Relaxed structures: CuAu(101) on YVO4(110) (zircon structure)

The metal film is strained to fit the substrate, and the learned potential PET-MAD placed it. DFT then relaxed the substrate's upper half and the film's two nearest planes, with the rest of the film rigid.

The interface (40 Au, 40 Cu, 64 O, 16 V and 16 Y atoms), relaxed in r2SCAN+rVV10:
176
Lattice="0.7199 10.6407 0 -11.8443 0 0 0 0 29.5387" pbc="T T F"
O -8.865 1.452 5.5
O -2.943 1.452 5.5
O -11.505 3.871 5.501
O -5.583 3.871 5.501
O -5.544 6.772 5.5
O 0.378 6.772 5.5
O -8.184 9.192 5.501
O -2.262 9.192 5.501
V -8.886 0.002 6.372
V -2.964 0.002 6.372
V -5.565 5.322 6.372
V 0.357 5.322 6.372
Y -7.224 2.661 6.578
Y -1.302 2.661 6.578
Y -9.825 7.981 6.578
Y -3.903 7.981 6.578
O -7.462 0.364 7.325
O -1.539 0.364 7.325
O -6.992 4.96 7.323
O -1.069 4.96 7.323
O -10.063 5.684 7.325
O -4.141 5.684 7.325
O -9.593 10.28 7.323
O -3.671 10.28 7.323
O -11.571 2.24 8.087
O -5.649 2.24 8.087
O -8.801 3.082 8.085
O -2.879 3.082 8.085
O -8.25 7.56 8.087
O -2.328 7.56 8.087
O -5.48 8.402 8.085
O 0.442 8.402 8.085
Y -5.924 0 8.95
Y -0.002 0 8.95
Y -8.525 5.321 8.95
Y -2.603 5.321 8.95
V -10.185 2.66 9
V -4.263 2.66 9
V -6.864 7.981 9
V -0.942 7.981 9
O -9.975 1.245 9.915
O -4.052 1.245 9.915
O -10.393 4.075 9.915
O -4.471 4.075 9.915
O -6.653 6.565 9.915
O -0.731 6.565 9.915
O -7.072 9.396 9.915
O -1.15 9.396 9.915
O -1.1 1.274 10.532
O -7.425 4.05 10.533
O -7.009 1.232 10.599
O -1.516 4.091 10.599
O -9.614 6.572 10.628
O -3.694 6.575 10.562
O -10.033 9.391 10.629
O -4.111 9.388 10.561
Y -2.964 0.002 11.485
V -7.249 2.658 11.493
V -1.276 2.666 11.493
Y -5.561 5.32 11.486
V -3.905 7.981 11.496
Y -8.898 0.003 11.558
Y -11.468 5.318 11.559
V -9.823 7.981 11.563
O -8.659 2.233 12.371
O -2.63 2.213 12.449
O -5.896 3.107 12.45
O 0.135 3.09 12.372
O -5.281 7.549 12.42
O -2.532 8.412 12.426
O -11.193 7.548 12.506
O -8.453 8.412 12.505
O -4.564 0.466 13.041
O -7.159 5.792 12.989
O -0.642 10.161 12.979
O -3.966 4.855 13.051
O -1.161 5.688 13.217
O -6.649 10.275 13.229
O -10.392 0.382 13.274
O -9.973 4.939 13.28
Y -4.265 2.657 13.898
V -0.095 0.064 14.02
Y -10.184 2.658 13.976
V -8.427 5.252 14.03
Y -6.819 7.983 13.982
Y -0.987 7.975 13.975
V -5.89 0.012 14.056
V -2.63 5.295 14.057
O -0.34 1.568 14.702
O -8.185 3.744 14.709
O -2.851 6.773 14.817
O -4.941 9.164 14.791
O -5.848 1.426 15.076
O -2.659 3.869 15.059
O -8.282 6.551 15.167
O 0.488 9.405 15.156
Cu -5.519 2.064 17.008
Cu -3.009 3.275 17.015
Cu -7.58 6.457 17.106
Cu -0.242 9.602 17.095
Au -3.197 0.546 17.206
Au -10.206 2.757 17.159
Au -5.285 4.764 17.225
Au -0.421 6.945 17.177
Cu -5.192 7.441 17.249
Au -7.39 9.129 17.178
Cu -10.344 0.121 17.29
Cu -8.036 1.127 17.273
Au -0.779 1.646 17.28
Au -7.717 3.709 17.278
Cu -0.582 4.353 17.267
Cu -10.102 5.408 17.287
Au -9.822 8.033 17.302
Cu -2.639 8.577 17.252
Au -2.884 5.936 17.384
Au -4.874 10.008 17.394
Au -4.113 2.367 19.344
Au -8.95 0.143 19.548
Cu -1.825 0.736 19.514
Au -6.518 1.249 19.456
Cu -11.218 1.759 19.508
Cu -8.789 2.817 19.509
Au -1.672 3.39 19.473
Cu -6.365 3.907 19.521
Au -11.034 4.381 19.543
Au -8.607 5.487 19.459
Cu -1.442 6.047 19.542
Au -6.185 6.554 19.485
Cu -10.87 7.078 19.515
Au -3.747 7.675 19.519
Cu -8.422 8.144 19.513
Au -1.268 8.689 19.49
Au -10.696 9.758 19.483
Cu -3.934 5.007 19.559
Cu -6.026 9.224 19.556
Cu -3.519 10.356 19.566
Cu -7.508 0.203 21.751
Au -0.365 0.735 21.751
Cu -5.067 1.267 21.751
Au -9.769 1.799 21.751
Cu -2.626 2.331 21.751
Au -7.328 2.863 21.751
Cu -0.185 3.395 21.751
Au -4.887 3.927 21.751
Cu -9.589 4.459 21.751
Au -2.446 4.991 21.751
Cu -7.148 5.523 21.751
Au -0.005 6.055 21.751
Cu -4.707 6.587 21.751
Au -9.409 7.119 21.751
Cu -2.266 7.651 21.751
Au -6.968 8.183 21.751
Cu 0.175 8.715 21.751
Au -4.527 9.247 21.751
Cu -9.229 9.779 21.751
Au -2.086 10.311 21.751
Au -6.066 0.281 23.967
Cu -10.767 0.813 23.967
Au -3.625 1.345 23.967
Cu -8.326 1.877 23.967
Au -1.184 2.409 23.967
Cu -5.885 2.941 23.967
Au -10.587 3.473 23.967
Cu -3.445 4.006 23.967
Au -8.146 4.538 23.967
Cu -1.004 5.07 23.967
Au -5.706 5.602 23.967
Cu -10.407 6.134 23.967
Au -3.265 6.666 23.967
Cu -7.966 7.198 23.967
Au -0.824 7.73 23.967
Cu -5.526 8.262 23.967
Au -10.227 8.794 23.967
Cu -3.085 9.326 23.967
Au -7.786 9.858 23.967
Cu -0.644 10.39 23.967

The substrate's slab alone (64 O, 16 V and 16 Y atoms), relaxed in r2SCAN+rVV10:
96
Lattice="0.7199 10.6407 0 -11.8443 0 0 0 0 29.5387" pbc="T T F"
O -8.865 1.452 5.5
O -2.943 1.452 5.5
O -11.505 3.871 5.501
O -5.583 3.871 5.501
O -5.544 6.772 5.5
O 0.378 6.772 5.5
O -8.184 9.192 5.501
O -2.262 9.192 5.501
V -8.886 0.002 6.372
V -2.964 0.002 6.372
V -5.565 5.322 6.372
V 0.357 5.322 6.372
Y -7.224 2.661 6.578
Y -1.302 2.661 6.578
Y -9.825 7.981 6.578
Y -3.903 7.981 6.578
O -7.462 0.364 7.325
O -1.539 0.364 7.325
O -6.992 4.96 7.323
O -1.069 4.96 7.323
O -10.063 5.684 7.325
O -4.141 5.684 7.325
O -9.593 10.28 7.323
O -3.671 10.28 7.323
O -11.571 2.24 8.087
O -5.649 2.24 8.087
O -8.801 3.082 8.085
O -2.879 3.082 8.085
O -8.25 7.56 8.087
O -2.328 7.56 8.087
O -5.48 8.402 8.085
O 0.442 8.402 8.085
Y -5.924 0 8.95
Y -0.002 0 8.95
Y -8.525 5.321 8.95
Y -2.603 5.321 8.95
V -10.185 2.66 9
V -4.263 2.66 9
V -6.864 7.981 9
V -0.942 7.981 9
O -9.975 1.245 9.915
O -4.052 1.245 9.915
O -10.393 4.075 9.915
O -4.471 4.075 9.915
O -6.653 6.565 9.915
O -0.731 6.565 9.915
O -7.072 9.396 9.915
O -1.15 9.396 9.915
O -7.013 1.245 10.573
O -1.091 1.245 10.573
O -7.432 4.075 10.573
O -1.51 4.075 10.573
O -9.614 6.565 10.573
O -3.692 6.565 10.573
O -10.033 9.396 10.573
O -4.111 9.396 10.573
Y -8.886 0 11.537
Y -2.964 0 11.537
V -7.224 2.66 11.488
V -1.302 2.66 11.488
Y -5.565 5.32 11.537
Y 0.357 5.32 11.537
V -9.825 7.98 11.488
V -3.903 7.98 11.488
O -8.61 2.24 12.401
O -2.688 2.24 12.401
O -5.84 3.082 12.403
O 0.082 3.082 12.403
O -11.211 7.56 12.401
O -5.289 7.56 12.401
O -8.441 8.402 12.403
O -2.519 8.402 12.403
O -10.426 0.363 13.157
O -4.504 0.363 13.157
O -9.954 4.96 13.165
O -4.032 4.96 13.165
O -7.105 5.684 13.157
O -1.183 5.684 13.157
O -6.633 10.281 13.165
O -0.711 10.281 13.165
Y -10.186 2.661 13.908
Y -4.263 2.661 13.908
Y -6.865 7.981 13.908
Y -0.942 7.981 13.908
V -5.925 0.001 14.114
V -0.003 0.001 14.114
V -8.526 5.322 14.114
V -2.604 5.322 14.114
O -5.901 1.45 14.987
O 0.021 1.45 14.987
O -8.543 3.872 14.984
O -2.621 3.872 14.984
O -8.502 6.77 14.987
O -2.58 6.77 14.987
O -11.144 9.192 14.984
O -5.222 9.192 14.984

The strained film alone (40 Au and 40 Cu atoms), relaxed in r2SCAN+rVV10:
80
Lattice="0.7199 10.6407 0 -11.8443 0 0 0 0 29.5387" pbc="T T F"
Au -5.35 0.448 17.182
Au -2.91 1.512 17.182
Au -0.469 2.576 17.182
Au -9.872 3.64 17.182
Au -7.431 4.704 17.182
Au -4.99 5.768 17.182
Au -2.55 6.832 17.182
Au -0.109 7.896 17.182
Au -9.512 8.961 17.182
Au -7.071 10.025 17.182
Cu -10.088 1.018 17.268
Cu -7.647 2.082 17.268
Cu -5.207 3.146 17.268
Cu -2.766 4.21 17.268
Cu -0.325 5.274 17.268
Cu -9.728 6.338 17.268
Cu -7.287 7.402 17.268
Cu -4.847 8.466 17.268
Cu -2.406 9.53 17.268
Cu 0.035 10.595 17.268
Cu -3.899 0.452 19.441
Cu -1.458 1.517 19.441
Cu -10.861 2.581 19.441
Cu -8.42 3.645 19.441
Cu -5.98 4.709 19.441
Cu -3.539 5.773 19.441
Cu -1.098 6.837 19.441
Cu -10.501 7.901 19.441
Cu -8.06 8.965 19.441
Cu -5.62 10.029 19.441
Au -8.604 0.981 19.496
Au -6.163 2.045 19.496
Au -3.722 3.109 19.496
Au -1.281 4.173 19.496
Au -10.685 5.237 19.496
Au -8.244 6.301 19.496
Au -5.803 7.365 19.496
Au -3.362 8.43 19.496
Au -0.922 9.493 19.496
Au -10.325 10.558 19.496
Cu -9.613 0.019 21.719
Au -2.47 0.551 21.719
Cu -7.172 1.083 21.719
Au -0.03 1.615 21.719
Cu -4.731 2.147 21.719
Au -9.433 2.679 21.719
Cu -2.29 3.211 21.719
Au -6.992 3.743 21.719
Cu 0.15 4.275 21.719
Au -4.551 4.807 21.719
Cu -9.253 5.339 21.719
Au -2.11 5.871 21.719
Cu -6.812 6.403 21.719
Au 0.33 6.935 21.719
Cu -4.371 7.467 21.719
Au -9.073 7.999 21.719
Cu -1.93 8.531 21.719
Au -6.632 9.063 21.719
Cu 0.51 9.595 21.719
Au -4.191 10.127 21.719
Au -8.171 0.097 23.935
Cu -1.028 0.629 23.935
Au -5.73 1.161 23.935
Cu -10.432 1.693 23.935
Au -3.289 2.225 23.935
Cu -7.991 2.757 23.935
Au -0.848 3.29 23.935
Cu -5.55 3.822 23.935
Au -10.252 4.354 23.935
Cu -3.109 4.886 23.935
Au -7.811 5.418 23.935
Cu -0.668 5.95 23.935
Au -5.37 6.482 23.935
Cu -10.072 7.014 23.935
Au -2.929 7.546 23.935
Cu -7.631 8.078 23.935
Au -0.488 8.61 23.935
Cu -5.19 9.142 23.935
Au -9.892 9.674 23.935
Cu -2.749 10.206 23.935
